Relaxed structures from a DFT study of Nb on Si's site in SiO2 (P3221)

They can include metastable forms and reference structures, such as a clean host or a free molecule. Learned potentials proposed many of the starting structures, and made any amorphous part.

A periodic cell (NbO96Si47, charge -1, net moment 2 μB), relaxed in HSE06:
144
Lattice="-12.2981 4.2602 0 -2.4596 -12.7805 0 7.3788 4.2602 10.8321" pbc="T T T"
Si -6.022 -10.514 0.011
Si -8.47 -6.289 0.036
Nb -13.428 -6.243 0.013
Si -11.004 -2.072 0.007
Si -6.079 -2.012 0.002
Si -1.166 -2.036 0.009
O -6.995 -6.02 0.631
O -2.164 -6.012 0.639
O -12.011 2.449 0.648
O -7.089 2.49 0.628
O -4.582 -10.301 0.684
O -11.652 -5.603 0.734
O -9.559 -1.787 0.668
O -4.629 -1.811 0.67
O -7.09 -2.512 1.149
O -4.615 1.805 1.144
O -4.577 -6.768 1.189
O -11.998 -2.537 1.179
O -2.175 -2.517 1.179
O -9.541 1.74 1.151
O -9.39 -6.795 1.257
O -2.208 -11.237 1.49
Si -1.168 -6.569 1.781
Si -6.037 -6.539 1.818
Si -10.865 -6.409 1.838
Si -8.533 -2.26 1.815
Si -3.634 -2.322 1.833
Si -10.992 1.986 1.803
Si -6.073 2.016 1.782
Si -3.673 -10.843 1.921
O -11.579 -7.792 2.325
O -1.703 -7.96 2.4
O -6.576 -7.921 2.443
O -6.562 0.624 2.427
O -4.124 -3.72 2.47
O -9.01 -3.639 2.488
O -11.498 0.61 2.471
O -1.929 0.624 2.512
O 1.384 -1.122 2.922
O -6.018 3.132 2.944
O -3.64 -9.669 3.047
O -1.063 -5.458 2.961
O -5.999 -5.443 3.003
O -3.629 -1.248 3.037
O -8.436 -1.124 2.958
O -10.718 -5.511 3.187
Si -9.991 4.324 3.503
Si -2.622 -8.552 3.59
Si -7.519 -8.535 3.599
Si -5.064 -4.304 3.649
Si -0.136 -4.31 3.607
Si -7.481 0.004 3.599
Si -9.851 -4.273 3.709
Si -2.741 -0.075 3.69
O -3.486 -7.344 4.202
O -8.43 -7.388 4.264
O -1.074 -3.174 4.26
O -5.982 -3.143 4.274
O 1.377 1.136 4.259
O -8.395 1.152 4.256
O -10.791 -3.141 4.354
O -3.686 1.01 4.404
O -9.01 3.687 4.618
O -6.531 -0.636 4.731
O -4.124 3.583 4.736
O -1.678 -9.149 4.759
O -4.165 -4.922 4.839
O 0.802 -4.919 4.77
O -8.846 -4.831 4.841
O -1.722 -0.685 4.78
Si -8.51 2.345 5.337
Si -8.47 -6.279 5.434
Si -3.598 -6.311 5.424
Si -1.161 -2.05 5.415
Si -6.057 -2.009 5.424
Si 1.293 2.25 5.41
Si 1.349 -6.258 5.476
Si -3.667 2.223 5.465
O -7.07 2.692 5.975
O -7.012 -6.145 6.087
O -2.165 -6.033 6.1
O -4.611 -1.799 6.101
O 0.285 -1.762 6.054
O -2.202 2.439 6.092
O 2.732 2.495 6.088
O -9.551 -1.673 6.198
O -4.58 -6.968 6.524
O 2.768 -2.39 6.496
O 0.301 -6.784 6.581
O -2.147 -2.569 6.575
O -7.1 -2.465 6.555
O 0.273 1.744 6.555
O -4.681 1.833 6.649
O -7.079 6.049 6.555
Si -6.015 -6.716 7.209
Si -1.139 -6.523 7.243
Si -3.597 -2.345 7.237
Si 1.33 -2.223 7.193
Si -1.168 1.959 7.235
Si 3.773 2.016 7.22
Si -6.178 2.082 7.175
Si -8.498 -2.218 7.306
O -6.859 0.71 7.623
O -4.079 -3.766 7.812
O -4.155 4.71 7.84
O -1.66 -7.898 7.896
O -9.03 -3.622 7.892
O 0.839 -3.609 7.854
O -1.663 0.573 7.885
O 3.286 0.636 7.892
O -5.862 -5.654 8.385
O -1.02 -5.391 8.382
O -3.493 -1.239 8.411
O 1.4 -1.109 8.357
O -6.123 3.102 8.426
O -1.063 3.093 8.382
O 3.849 3.143 8.369
O 3.919 -5.42 8.513
Si -5.076 -4.367 8.948
Si 2.335 -8.519 9.037
Si -0.076 -4.252 9.021
Si 2.326 0.018 9.033
Si -7.513 0.134 8.995
Si -5.105 4.188 9.041
Si -0.145 4.244 9.035
Si -2.583 -0.073 9.056
O -6.144 -3.287 9.37
O 3.742 -3.031 9.603
O 1.372 1.163 9.645
O 1.402 -7.39 9.699
O -1.021 -3.145 9.702
O -3.498 1.092 9.672
O -5.992 5.372 9.675
O -1.09 5.378 9.672
O -6.386 -0.151 10.06
O -4.145 -4.888 10.179
O 0.878 -4.878 10.159
O -1.611 -0.661 10.199
O 3.216 -0.578 10.239
O -4.172 3.559 10.19
O 0.789 3.638 10.204
O 5.698 3.599 10.194
Si 3.756 -1.984 10.825
Si -1.169 6.516 10.819
